Relaxed structures: In0.125Ga0.875N/Al0.25Ga0.75N on GaN(0001)

Each layer is strained to the substrate's lattice, and an alloy is one quasirandom cell.

A superlattice of the two layers (Al7Ga38In3N48), relaxed in r2SCAN:
96
Lattice="6.364 0 0 -3.182 5.5114 0 0 0 31.2263" pbc="T T T"
N 0 1.737 0.646
N -1.679 4.649 0.643
N 1.68 4.649 0.581
N 3.182 1.838 0.651
Ga 1.588 0.922 1.332
Ga 4.776 0.912 1.318
Ga 3.174 3.684 1.311
In 0.01 3.684 1.377
N 1.586 0.921 3.307
N 4.774 0.917 3.299
N 3.177 3.68 3.285
N 0 3.676 3.489
Ga 3.182 1.844 3.943
Ga -0.003 1.818 4.009
Ga -1.616 4.602 3.992
Ga 1.612 4.603 3.999
N 3.182 1.851 5.901
N -1.61 4.598 5.941
N 1.607 4.599 5.946
N -0.002 1.832 5.973
Ga 1.612 0.92 6.574
Ga 4.75 0.921 6.577
Ga -0.002 3.697 6.566
Ga 3.181 3.67 6.603
N 1.693 0.878 8.507
N 4.67 0.878 8.509
N -0.001 3.787 8.521
N 3.181 3.666 8.57
In 0 1.831 9.247
Ga 3.181 1.832 9.243
Ga -1.597 4.611 9.201
Ga 1.596 4.61 9.201
N 3.181 1.833 11.239
N -1.684 4.654 11.157
N 1.683 4.653 11.157
N 0 1.738 11.352
Ga 1.598 0.903 11.933
Ga 4.765 0.903 11.93
Ga 3.182 3.686 11.874
In -0.001 3.714 11.962
N 1.596 0.898 13.906
N 4.767 0.898 13.902
N 3.182 3.672 13.867
N -0.001 3.67 14.071
Ga 3.183 1.833 14.537
Ga -0.002 1.807 14.58
Ga -1.611 4.587 14.599
Ga 1.61 4.588 14.595
N 3.185 1.834 16.492
N -0.002 1.857 16.541
N 1.571 4.569 16.544
N -1.57 4.567 16.553
Al 0.004 3.667 17.131
Ga 1.596 0.915 17.153
Ga 4.769 0.911 17.161
Ga 3.18 3.661 17.173
N 0.039 3.69 19.03
N 1.632 0.936 19.098
N 4.736 0.895 19.118
N 3.149 3.646 19.128
Ga 0.002 1.841 19.691
Al 3.186 1.832 19.712
Ga -1.579 4.585 19.696
Al 1.585 4.586 19.691
N 0.001 1.837 21.634
N 3.183 1.831 21.603
N -1.584 4.59 21.644
N 1.586 4.59 21.586
Ga 3.176 3.672 22.249
Ga 1.592 0.92 22.273
Ga 4.774 0.911 22.26
Ga 0.008 3.672 22.274
N 1.554 0.937 24.23
N 4.811 0.934 24.22
N 0.003 3.633 24.224
N 3.18 3.677 24.198
Al -0.001 1.839 24.841
Ga 3.184 1.836 24.825
Ga -1.588 4.589 24.844
Ga 1.589 4.592 24.845
N -0.003 1.88 26.745
N 3.184 1.84 26.762
N -1.558 4.571 26.802
N 1.556 4.574 26.796
Ga 1.59 0.926 27.39
Ga 4.773 0.924 27.4
Al 0.002 3.67 27.403
Ga 3.179 3.67 27.412
N 1.631 0.948 29.336
N 0.036 3.693 29.308
N 4.734 0.907 29.355
N 3.147 3.648 29.362
Ga 0 1.829 29.942
Ga -1.599 4.602 29.938
Al 1.601 4.602 29.932
Al 3.184 1.84 29.965
